Relaxed structures: R-3m MgCN2(01-12) on P63/mmc BaAgSb(10-12)

4 cells of MgCN2(01-12) on 1 of BaAgSb(10-12), with [01-1-1] along [1-210]; the film is strained by −4.0% and −4.3% in the plane and +5.1% along its normal. The learned potential PET-MAD placed the film on the substrate, for up to three pairs of terminations. DFT then relaxed up to 6 Å on each side of the interface, with the rest of the substrate held and the rest of the film rigid, and the same atoms of each slab alone.

The interface (16 Ag, 16 Ba, 28 C, 28 Mg, 56 N and 16 Sb atoms), relaxed in r2SCAN+rVV10:
160
Lattice="4.8441 0 0 0 12.4575 0 0 0 56" pbc="T T F"
Sb 0.006 7.747 6.859
Ag 2.424 1.588 7.109
Ba 2.424 5.281 7.166
Ba 0.002 11.232 7.348
Sb 0.002 2.489 7.692
Ag 2.429 8.707 7.815
Ag 0.003 4.399 9.79
Sb 2.424 10.691 9.825
Ba 2.421 1.774 10.441
Ba 0.001 7.975 10.363
Sb 2.423 5.298 10.876
Ag 0.004 11.579 10.902
Sb 0 0.974 12.958
Ag 2.422 7.203 12.958
Ba 0 4.559 13.475
Ba 2.422 10.788 13.475
Ag 2.422 1.916 13.991
Sb 0 8.144 13.991
Sb 2.422 3.799 16.059
Ag 0 10.028 16.059
Ba 0 1.156 16.576
Ba 2.422 7.385 16.576
Ag 0 4.741 17.093
Sb 2.422 10.97 17.093
Ag 2.422 0.396 19.16
Sb 0 6.625 19.16
Ba 2.422 3.981 19.677
Ba 0 10.21 19.677
Sb 0 1.338 20.193
Ag 2.422 7.566 20.193
Ag 0 3.221 22.261
Sb 2.422 9.45 22.261
Ba 2.422 0.578 22.777
Ba 0 6.807 22.777
Sb 2.422 4.163 23.294
Ag 0 10.392 23.294
Ag 2.425 5.999 25.371
Sb 0.005 12.301 25.384
Ba 2.428 9.626 25.842
Ba 0 3.365 25.893
Sb 0.004 6.909 26.404
Ag 2.429 0.735 26.489
Ag 0.01 8.905 28.361
Sb 2.416 2.703 28.555
Ba 2.431 6.386 28.902
Ba 0.033 12.322 29.091
Sb 2.429 9.853 29.294
Ag 4.841 3.443 29.389
N 4.593 7.289 31.544
N 4.586 1.085 31.676
N 4.623 4.262 31.708
N 4.659 10.565 31.781
Mg 3.296 8.968 32.011
C 0.839 7.312 32.09
C 0.83 1.105 32.223
Mg 3.311 2.667 32.197
C 0.878 4.259 32.233
C 0.883 10.509 32.346
Mg 3.407 5.814 32.44
Mg 3.318 11.991 32.413
N 1.946 7.325 32.635
N 1.99 4.253 32.75
N 1.93 1.125 32.766
N 1.978 10.454 32.9
N 3.84 8.875 34.341
N 3.82 2.682 34.355
N 3.813 5.805 34.448
N 3.816 12.05 34.454
Mg 2.463 7.387 34.939
C 0.05 8.884 34.949
Mg 2.458 1.127 34.969
C 0.04 2.681 34.95
Mg 2.473 4.222 34.967
C 0.055 5.8 35.003
Mg 2.48 10.437 34.966
C 0.05 12.034 35.02
N 1.106 2.682 35.547
N 1.137 5.79 35.554
N 1.113 8.891 35.559
N 1.128 12.02 35.586
N 3.033 1.163 37.084
N 3.033 4.278 37.084
N 3.033 7.392 37.084
N 3.033 10.506 37.084
C 4.089 1.081 37.681
Mg 1.669 2.64 37.681
C 4.089 4.196 37.681
Mg 1.669 5.754 37.681
C 4.089 7.31 37.681
Mg 1.669 8.869 37.681
C 4.089 10.425 37.681
Mg 1.669 11.983 37.681
N 0.3 1 38.278
N 0.3 4.115 38.278
N 0.3 7.229 38.278
N 0.3 10.344 38.278
N 2.04 2.72 39.826
N 2.04 5.835 39.826
N 2.04 8.949 39.826
N 2.04 12.063 39.826
Mg 0.675 1.083 40.423
C 3.096 2.639 40.423
Mg 0.675 4.197 40.423
C 3.096 5.753 40.423
Mg 0.675 7.311 40.423
C 3.096 8.867 40.423
Mg 0.675 10.426 40.423
C 3.096 11.982 40.423
N 4.151 2.558 41.02
N 4.151 5.672 41.02
N 4.151 8.787 41.02
N 4.151 11.901 41.02
N 1.047 1.163 42.568
N 1.047 4.278 42.568
N 1.047 7.392 42.568
N 1.047 10.506 42.568
C 2.103 1.081 43.165
Mg 4.526 2.64 43.165
C 2.103 4.196 43.165
Mg 4.526 5.754 43.165
C 2.103 7.31 43.165
Mg 4.526 8.869 43.165
C 2.103 10.425 43.165
Mg 4.526 11.983 43.165
N 3.158 1 43.761
N 3.158 4.115 43.761
N 3.158 7.229 43.761
N 3.158 10.344 43.761
N 0.248 2.604 45.27
N 0.248 5.719 45.27
N 0.248 8.833 45.27
N 0.248 11.948 45.27
C 1.322 2.601 45.842
C 1.322 5.715 45.842
C 1.322 8.829 45.842
C 1.322 11.944 45.842
Mg 3.753 1.042 45.89
Mg 3.753 4.157 45.89
Mg 3.753 7.271 45.89
Mg 3.753 10.385 45.89
N 2.391 2.598 46.42
N 2.391 5.713 46.42
N 2.391 8.827 46.42
N 2.391 11.941 46.42
N 4.234 1.044 48.078
N 4.234 4.158 48.078
N 4.234 7.272 48.078
N 4.234 10.387 48.078
Mg 2.839 2.6 48.5
Mg 2.839 5.715 48.5
Mg 2.839 8.829 48.5
Mg 2.839 11.944 48.5
C 0.504 1.044 48.609
C 0.504 4.158 48.609
C 0.504 7.272 48.609
C 0.504 10.387 48.609
N 1.597 1.045 49.12
N 1.597 4.16 49.12
N 1.597 7.274 49.12
N 1.597 10.388 49.12

The strained slab of R-3m MgCN2(01-12) alone (28 C, 28 Mg and 56 N atoms), relaxed in r2SCAN+rVV10:
112
Lattice="4.8441 0 0 0 12.4575 0 0 0 30.72" pbc="T T F"
N 4.614 1.134 6.637
N 4.613 4.248 6.637
N 4.614 7.363 6.637
N 4.614 10.477 6.637
C 0.865 1.134 7.152
C 0.865 4.248 7.152
C 0.865 7.362 7.152
C 0.865 10.477 7.152
Mg 3.38 2.691 7.283
Mg 3.38 5.805 7.283
Mg 3.38 8.92 7.283
Mg 3.38 12.034 7.283
N 1.981 1.133 7.686
N 1.981 4.248 7.686
N 1.981 7.362 7.686
N 1.981 10.477 7.686
N 3.815 2.694 9.357
N 3.815 5.808 9.357
N 3.815 8.922 9.357
N 3.816 12.037 9.357
Mg 2.457 1.133 9.89
C 0.046 2.69 9.932
Mg 2.457 4.248 9.89
C 0.046 5.804 9.932
Mg 2.457 7.362 9.89
C 0.046 8.918 9.932
Mg 2.457 10.477 9.89
C 0.046 12.033 9.932
N 1.121 2.685 10.505
N 1.121 5.8 10.505
N 1.121 8.914 10.505
N 1.121 12.028 10.505
N 3.041 1.175 12.022
N 3.041 4.29 12.022
N 3.041 7.404 12.022
N 3.041 10.518 12.022
C 4.097 1.093 12.619
Mg 1.677 2.652 12.619
C 4.097 4.208 12.619
Mg 1.677 5.766 12.619
C 4.097 7.322 12.619
Mg 1.677 8.881 12.619
C 4.097 10.437 12.619
Mg 1.677 11.995 12.619
N 0.308 1.013 13.215
N 0.308 4.127 13.215
N 0.308 7.241 13.215
N 0.308 10.356 13.215
N 2.048 2.732 14.764
N 2.048 5.847 14.764
N 2.048 8.961 14.764
N 2.048 12.076 14.764
Mg 0.684 1.095 15.361
C 3.104 2.651 15.361
Mg 0.684 4.209 15.361
C 3.104 5.765 15.361
Mg 0.684 7.324 15.361
C 3.104 8.879 15.361
Mg 0.684 10.438 15.361
C 3.104 11.994 15.361
N 4.159 2.57 15.957
N 4.159 5.684 15.957
N 4.159 8.799 15.957
N 4.159 11.913 15.957
N 1.055 1.175 17.505
N 1.055 4.29 17.505
N 1.055 7.404 17.505
N 1.055 10.518 17.505
C 2.111 1.093 18.102
Mg 4.535 2.652 18.102
C 2.111 4.208 18.102
Mg 4.535 5.766 18.102
C 2.111 7.322 18.102
Mg 4.535 8.881 18.102
C 2.111 10.437 18.102
Mg 4.535 11.995 18.102
N 3.166 1.013 18.699
N 3.166 4.127 18.699
N 3.166 7.241 18.699
N 3.166 10.356 18.699
N 0.257 2.617 20.207
N 0.257 5.731 20.207
N 0.257 8.845 20.207
N 0.257 11.96 20.207
Mg 3.761 1.054 20.828
C 1.331 2.613 20.779
Mg 3.761 4.169 20.828
C 1.331 5.727 20.779
Mg 3.761 7.283 20.828
C 1.331 8.842 20.779
Mg 3.761 10.397 20.828
C 1.331 11.956 20.779
N 2.399 2.61 21.357
N 2.399 5.725 21.357
N 2.399 8.839 21.357
N 2.399 11.953 21.357
N 4.242 1.056 23.015
N 4.242 4.17 23.015
N 4.242 7.284 23.015
N 4.242 10.399 23.015
Mg 2.847 2.612 23.437
Mg 2.847 5.727 23.437
Mg 2.847 8.841 23.437
Mg 2.847 11.956 23.437
C 0.512 1.056 23.547
C 0.512 4.17 23.547
C 0.512 7.284 23.547
C 0.512 10.399 23.547
N 1.605 1.057 24.058
N 1.605 4.172 24.058
N 1.605 7.286 24.058
N 1.605 10.4 24.058
